Relaxed structures from a DFT study of Zr on Ga's site in GaN (P63mc)

They can include metastable forms and reference structures, such as a clean host or a free molecule. Learned potentials proposed many of the starting structures, and made any amorphous part.

A periodic cell (Ga77N78Zr, charge +1), relaxed in HSE06:
156
Lattice="11.1469 -2.7582 5.178 -1.5924 -8.2745 10.356 6.3697 -5.5163 -10.356" pbc="T T T"
N 7.959 -6.434 -8.405
Ga 6.369 -7.354 -7.767
N 6.371 -7.354 -5.815
N 9.554 -7.354 -5.816
N 12.735 -7.357 -5.806
N 4.78 -4.59 -5.819
Ga 6.378 -9.189 -5.179
Ga 9.553 -9.191 -5.18
Ga 4.788 -6.422 -5.18
Ga 7.962 -6.437 -5.179
Ga 11.142 -6.436 -5.174
N 6.368 -9.194 -3.227
N 9.549 -9.19 -3.228
N 12.739 -9.195 -3.225
N 15.927 -9.19 -3.226
N 4.776 -6.44 -3.228
N 7.959 -6.437 -3.226
N 11.147 -6.441 -3.226
N 3.183 -3.679 -3.228
N 6.366 -3.692 -3.234
Ga 4.781 -10.11 -2.585
Ga 7.961 -10.11 -2.589
Ga 11.14 -10.099 -2.593
Ga 14.336 -10.101 -2.593
Ga 6.369 -7.356 -2.59
Ga 9.551 -7.353 -2.59
Ga 12.741 -7.355 -2.592
Ga 15.925 -7.352 -2.592
Ga 4.768 -4.606 -2.595
Ga 7.961 -4.602 -2.595
N 6.368 -12.87 -0.635
N 4.776 -10.113 -0.635
N 7.959 -10.111 -0.636
N 11.136 -10.084 -0.64
N 14.343 -10.088 -0.641
N 3.18 -7.363 -0.637
N 6.368 -7.356 -0.636
N 12.746 -7.356 -0.64
N 9.55 -7.346 -0.637
N 4.756 -4.619 -0.641
N 7.96 -4.591 -0.637
N 11.166 -4.617 -0.642
N 3.153 -1.845 -0.643
Ga 4.78 -11.947 0.008
Ga 7.954 -11.945 0.002
Ga 11.111 -11.895 0.003
Ga 14.368 -11.898 0.003
Ga 3.187 -9.196 0.009
Ga 6.368 -9.194 0.003
Ga 9.541 -9.179 0.002
Ga 12.742 -9.186 -0.001
Ga 4.769 -6.453 0.002
Ga 11.155 -6.45 -0.002
Ga 7.957 -6.441 0.001
Ga 14.335 -6.436 -0.004
Ga 3.172 -3.684 -0.002
Ga 6.336 -3.734 0.002
Ga 9.585 -3.735 0.002
Ga 1.572 -0.918 0
N 9.55 -14.71 1.949
N 11.145 -11.95 1.95
N 1.598 -6.435 1.949
N 11.146 -6.438 1.95
N 3.184 -3.677 1.949
N 6.366 -3.679 1.949
N 9.553 -3.679 1.949
N 14.332 -11.952 1.95
N 4.779 -11.948 1.958
N 7.962 -11.95 1.954
N 3.187 -9.196 1.959
N 6.37 -9.193 1.957
N 9.55 -9.193 1.955
N 12.739 -9.196 1.95
N 4.779 -6.438 1.955
N 7.959 -6.434 1.954
Ga 6.369 -12.872 2.587
Ga 9.55 -12.869 2.59
Ga 12.739 -12.837 2.618
Ga 4.78 -10.111 2.596
Ga 7.959 -10.111 2.594
Ga 11.144 -10.104 2.589
Ga 14.332 -10.108 2.591
Ga 3.186 -7.356 2.586
Ga 6.37 -7.357 2.594
Ga 9.554 -7.353 2.586
Ga 12.738 -7.357 2.587
Ga 1.592 -4.597 2.586
Ga 4.769 -4.602 2.589
Ga 7.959 -4.599 2.589
Ga 11.149 -4.604 2.59
Ga 6.337 -1.856 2.617
Ga 3.174 -1.841 2.591
N 6.371 -12.874 4.538
N 9.558 -12.874 4.539
N 1.596 -10.116 4.538
N 11.148 -10.115 4.539
N 3.192 -7.354 4.538
N 9.556 -7.353 4.537
N 12.734 -7.359 4.538
N 1.594 -4.596 4.539
N 4.776 -4.593 4.539
N 7.96 -4.592 4.538
N 11.137 -4.598 4.539
N 14.336 -15.63 4.552
N 12.739 -12.869 4.552
N 4.783 -10.109 4.556
N 7.961 -10.112 4.555
N 6.373 -7.356 4.554
Ga 12.738 -14.711 5.179
Ga 4.78 -11.957 5.167
Ga 7.963 -11.961 5.167
Ga 11.143 -11.95 5.182
Ga 3.18 -9.19 5.166
Ga 6.372 -9.192 5.189
Ga 9.562 -9.19 5.167
Ga 12.739 -9.196 5.175
Ga 1.61 -6.432 5.178
Ga 4.775 -6.43 5.168
Ga 7.97 -6.43 5.167
Ga 11.146 -6.437 5.176
Ga 6.367 -3.682 5.182
Ga 9.551 -3.68 5.182
N 12.739 -14.711 7.128
N 7.965 -11.968 7.121
N 11.147 -11.953 7.131
N 3.169 -9.188 7.121
N 9.57 -9.189 7.121
N 1.592 -6.433 7.131
N 4.766 -6.424 7.122
N 7.974 -6.425 7.121
N 11.149 -6.434 7.129
N 6.37 -9.193 7.185
Ga 4.736 -10.135 7.715
Ga 8.003 -10.136 7.715
Ga 6.37 -7.307 7.716
Ga 9.562 -12.881 7.762
Ga 12.741 -12.874 7.764
Ga 1.579 -10.117 7.76
Ga 11.161 -10.115 7.761
Ga 0.007 -7.357 7.77
Ga 3.181 -7.351 7.762
Ga 9.561 -7.352 7.76
N 4.678 -10.167 9.686
N 8.059 -10.168 9.687
N 11.177 -10.118 9.714
N 3.185 -7.355 9.72
N 9.554 -7.356 9.719
N 6.369 -7.244 9.687
Zr 6.369 -9.194 10.299
Ga 11.156 -11.957 10.353
Ga 3.116 -9.191 10.358
Ga 9.621 -9.191 10.359
N 11.14 -11.95 12.305
N 9.556 -9.194 12.307
N 6.368 -9.194 12.355
Ga 7.992 -10.13 12.974

A periodic cell (Ga77N78Zr, charge +1), relaxed in DD-r2SCAN (18.4% exact exchange):
156
Lattice="11.0986 -2.7462 5.1569 -1.5855 -8.2385 10.3138 6.342 -5.4924 -10.3138" pbc="T T T"
N 7.924 -6.407 -8.371
Ga 6.341 -7.322 -7.735
N 6.343 -7.322 -5.791
N 9.512 -7.322 -5.792
N 12.679 -7.326 -5.781
N 4.76 -4.57 -5.795
Ga 9.511 -9.151 -5.158
Ga 6.35 -9.149 -5.157
Ga 4.768 -6.393 -5.158
Ga 7.928 -6.409 -5.157
Ga 11.093 -6.408 -5.152
N 6.339 -9.155 -3.214
N 12.683 -9.156 -3.211
N 15.858 -9.15 -3.212
N 9.507 -9.15 -3.215
N 4.755 -6.412 -3.215
N 7.924 -6.409 -3.213
N 11.098 -6.413 -3.212
N 3.168 -3.663 -3.215
N 6.338 -3.677 -3.221
Ga 4.76 -10.067 -2.573
Ga 7.925 -10.066 -2.578
Ga 11.091 -10.055 -2.582
Ga 14.274 -10.057 -2.582
Ga 6.341 -7.325 -2.578
Ga 9.51 -7.321 -2.579
Ga 12.686 -7.324 -2.58
Ga 15.856 -7.32 -2.581
Ga 4.747 -4.586 -2.583
Ga 7.926 -4.582 -2.584
N 6.34 -12.814 -0.632
N 4.755 -10.069 -0.632
N 7.924 -10.067 -0.633
N 11.086 -10.038 -0.637
N 14.281 -10.043 -0.638
N 3.166 -7.332 -0.634
N 6.34 -7.325 -0.633
N 9.508 -7.314 -0.634
N 12.691 -7.324 -0.637
N 4.734 -4.601 -0.638
N 7.925 -4.571 -0.634
N 11.118 -4.599 -0.639
N 3.137 -1.837 -0.64
Ga 4.759 -11.895 0.01
Ga 7.919 -11.893 0.003
Ga 11.062 -11.842 0.003
Ga 14.306 -11.845 0.004
Ga 3.173 -9.156 0.01
Ga 6.34 -9.154 0.004
Ga 9.499 -9.138 0.003
Ga 12.686 -9.146 -0.001
Ga 4.748 -6.426 0.003
Ga 7.922 -6.412 0.002
Ga 11.107 -6.423 -0.001
Ga 14.272 -6.408 -0.003
Ga 3.157 -3.668 -0.002
Ga 6.306 -3.719 0.002
Ga 9.544 -3.72 0.003
Ga 1.564 -0.914 0.001
N 9.508 -14.647 1.941
N 7.927 -11.898 1.947
N 11.097 -11.898 1.942
N 14.269 -11.901 1.943
N 6.342 -9.153 1.95
N 9.508 -9.153 1.948
N 12.683 -9.157 1.943
N 1.591 -6.407 1.941
N 4.759 -6.411 1.947
N 7.924 -6.406 1.946
N 11.098 -6.411 1.942
N 3.17 -3.661 1.942
N 6.337 -3.663 1.941
N 9.511 -3.663 1.941
N 4.758 -11.896 1.95
N 3.173 -9.156 1.951
Ga 6.341 -12.816 2.577
Ga 9.509 -12.814 2.58
Ga 12.683 -12.781 2.61
Ga 4.76 -10.067 2.587
Ga 7.924 -10.067 2.585
Ga 11.096 -10.061 2.579
Ga 14.269 -10.064 2.582
Ga 3.172 -7.324 2.576
Ga 6.342 -7.325 2.585
Ga 9.512 -7.321 2.576
Ga 12.682 -7.325 2.577
Ga 1.585 -4.577 2.576
Ga 4.748 -4.582 2.579
Ga 7.924 -4.579 2.58
Ga 11.1 -4.584 2.58
Ga 3.16 -1.833 2.581
Ga 6.309 -1.848 2.608
N 14.273 -15.562 4.535
N 6.344 -12.818 4.52
N 9.517 -12.819 4.52
N 12.683 -12.813 4.535
N 1.589 -10.072 4.519
N 4.763 -10.065 4.539
N 7.926 -10.068 4.537
N 11.099 -10.072 4.52
N 3.178 -7.322 4.519
N 6.345 -7.324 4.537
N 9.514 -7.321 4.519
N 12.677 -7.328 4.52
N 1.587 -4.576 4.521
N 4.755 -4.573 4.52
N 7.924 -4.571 4.52
N 11.088 -4.579 4.521
Ga 4.759 -11.905 5.146
Ga 7.928 -11.909 5.146
Ga 3.166 -9.15 5.146
Ga 9.521 -9.15 5.146
Ga 4.754 -6.402 5.147
Ga 7.936 -6.402 5.146
Ga 12.682 -14.648 5.159
Ga 11.094 -11.898 5.162
Ga 6.344 -9.152 5.171
Ga 12.683 -9.156 5.155
Ga 1.604 -6.404 5.157
Ga 11.098 -6.409 5.156
Ga 6.339 -3.666 5.162
Ga 9.509 -3.665 5.162
N 12.683 -14.647 7.099
N 7.93 -11.917 7.092
N 11.099 -11.901 7.103
N 3.153 -9.148 7.092
N 9.529 -9.149 7.092
N 1.585 -6.405 7.102
N 4.744 -6.396 7.093
N 7.94 -6.396 7.092
N 11.1 -6.406 7.1
N 6.342 -9.153 7.16
Ga 9.521 -12.826 7.731
Ga 12.685 -12.818 7.733
Ga 1.571 -10.073 7.729
Ga 4.713 -10.092 7.683
Ga 7.97 -10.093 7.683
Ga 11.113 -10.071 7.73
Ga 0.006 -7.325 7.739
Ga 3.166 -7.319 7.731
Ga 6.342 -7.273 7.684
Ga 9.519 -7.32 7.729
N 4.651 -10.127 9.644
N 8.031 -10.128 9.645
N 6.341 -7.204 9.645
N 11.13 -10.074 9.675
N 3.171 -7.323 9.681
N 9.512 -7.325 9.679
Ga 11.108 -11.905 10.311
Ga 3.1 -9.152 10.316
Zr 6.341 -9.154 10.254
Ga 9.581 -9.152 10.317
N 11.091 -11.898 12.255
N 6.34 -9.155 12.31
N 9.514 -9.154 12.257
Ga 7.957 -10.086 12.923

A periodic cell (Ga77N78Zr, charge +1), relaxed in r2SCAN:
156
Lattice="11.1433 -2.7573 5.1844 -1.5919 -8.2718 10.3687 6.3676 -5.5145 -10.3687" pbc="T T T"
N 7.956 -6.433 -8.416
Ga 6.367 -7.352 -7.775
N 6.368 -7.352 -5.823
N 9.551 -7.351 -5.824
N 12.73 -7.355 -5.812
N 4.779 -4.589 -5.827
Ga 6.376 -9.186 -5.184
Ga 9.55 -9.188 -5.185
Ga 4.787 -6.419 -5.184
Ga 7.959 -6.435 -5.184
Ga 11.137 -6.434 -5.178
N 6.365 -9.192 -3.232
N 9.545 -9.187 -3.233
N 12.734 -9.192 -3.229
N 15.921 -9.187 -3.23
N 4.775 -6.438 -3.233
N 7.956 -6.435 -3.231
N 11.143 -6.439 -3.23
N 3.181 -3.678 -3.233
N 6.363 -3.691 -3.24
Ga 4.779 -10.107 -2.586
Ga 7.958 -10.107 -2.591
Ga 11.136 -10.096 -2.595
Ga 14.331 -10.098 -2.595
Ga 6.366 -7.354 -2.591
Ga 9.548 -7.351 -2.591
Ga 12.737 -7.353 -2.593
Ga 15.92 -7.349 -2.594
Ga 4.766 -4.604 -2.596
Ga 7.958 -4.601 -2.597
N 6.365 -12.866 -0.637
N 4.774 -10.11 -0.637
N 7.956 -10.108 -0.638
N 11.131 -10.079 -0.641
N 14.338 -10.084 -0.643
N 3.179 -7.361 -0.638
N 6.365 -7.354 -0.638
N 12.742 -7.354 -0.641
N 9.547 -7.344 -0.638
N 4.753 -4.619 -0.643
N 7.957 -4.59 -0.639
N 11.163 -4.617 -0.643
N 3.151 -1.844 -0.644
Ga 4.779 -11.943 0.011
Ga 7.951 -11.941 0.003
Ga 11.107 -11.891 0.004
Ga 14.363 -11.894 0.005
Ga 3.186 -9.193 0.011
Ga 6.365 -9.191 0.005
Ga 9.537 -9.176 0.004
Ga 12.737 -9.183 0
Ga 4.767 -6.451 0.004
Ga 7.954 -6.439 0.002
Ga 11.151 -6.449 0
Ga 14.33 -6.434 -0.002
Ga 3.171 -3.683 0
Ga 6.333 -3.733 0.003
Ga 9.582 -3.735 0.003
Ga 1.57 -0.918 0.002
N 9.546 -14.706 1.951
N 4.777 -11.944 1.96
N 7.959 -11.946 1.956
N 11.141 -11.946 1.952
N 14.327 -11.949 1.952
N 3.186 -9.193 1.96
N 6.367 -9.19 1.959
N 9.546 -9.19 1.957
N 12.735 -9.193 1.952
N 1.597 -6.433 1.95
N 4.778 -6.436 1.956
N 7.956 -6.432 1.955
N 11.142 -6.436 1.951
N 3.182 -3.676 1.951
N 6.363 -3.677 1.951
N 9.55 -3.678 1.951
Ga 6.367 -12.868 2.592
Ga 9.547 -12.865 2.595
Ga 12.734 -12.832 2.625
Ga 4.779 -10.107 2.601
Ga 7.956 -10.108 2.599
Ga 11.14 -10.101 2.594
Ga 14.327 -10.105 2.596
Ga 3.185 -7.353 2.591
Ga 6.368 -7.355 2.599
Ga 9.551 -7.351 2.591
Ga 12.733 -7.355 2.592
Ga 1.592 -4.596 2.591
Ga 4.767 -4.6 2.594
Ga 7.956 -4.598 2.594
Ga 11.145 -4.603 2.594
Ga 6.334 -1.855 2.624
Ga 3.172 -1.841 2.595
N 6.369 -12.87 4.543
N 9.555 -12.87 4.544
N 1.595 -10.112 4.543
N 11.144 -10.112 4.543
N 3.191 -7.351 4.542
N 9.553 -7.351 4.542
N 12.729 -7.357 4.543
N 1.593 -4.594 4.544
N 4.774 -4.592 4.544
N 7.956 -4.59 4.543
N 11.133 -4.597 4.544
N 14.331 -15.625 4.558
N 12.734 -12.865 4.559
N 4.781 -10.106 4.56
N 7.958 -10.109 4.559
N 6.371 -7.353 4.559
Ga 12.733 -14.707 5.187
Ga 4.778 -11.953 5.174
Ga 7.96 -11.957 5.175
Ga 11.139 -11.946 5.19
Ga 3.179 -9.187 5.174
Ga 6.37 -9.189 5.197
Ga 9.558 -9.187 5.174
Ga 12.734 -9.193 5.183
Ga 1.61 -6.43 5.186
Ga 4.773 -6.428 5.175
Ga 7.967 -6.428 5.174
Ga 11.142 -6.435 5.184
Ga 6.364 -3.681 5.19
Ga 9.548 -3.68 5.191
N 12.735 -14.706 7.136
N 7.962 -11.965 7.129
N 11.143 -11.949 7.14
N 3.166 -9.185 7.129
N 9.567 -9.186 7.128
N 1.591 -6.431 7.139
N 4.763 -6.422 7.13
N 7.972 -6.423 7.128
N 11.145 -6.432 7.137
N 6.368 -9.19 7.192
Ga 4.734 -10.132 7.725
Ga 8.001 -10.133 7.725
Ga 6.368 -7.304 7.726
Ga 9.559 -12.877 7.773
Ga 12.736 -12.87 7.775
Ga 1.578 -10.114 7.771
Ga 11.157 -10.111 7.772
Ga 0.006 -7.355 7.781
Ga 3.179 -7.349 7.773
Ga 9.557 -7.349 7.771
N 4.671 -10.167 9.694
N 8.062 -10.168 9.695
N 11.174 -10.115 9.726
N 3.183 -7.352 9.731
N 9.551 -7.354 9.729
N 6.366 -7.235 9.695
Zr 6.367 -9.191 10.315
Ga 11.152 -11.953 10.367
Ga 3.114 -9.188 10.372
Ga 9.618 -9.188 10.373
N 11.136 -11.947 12.319
N 9.553 -9.191 12.321
N 6.366 -9.192 12.379
Ga 7.989 -10.127 12.993
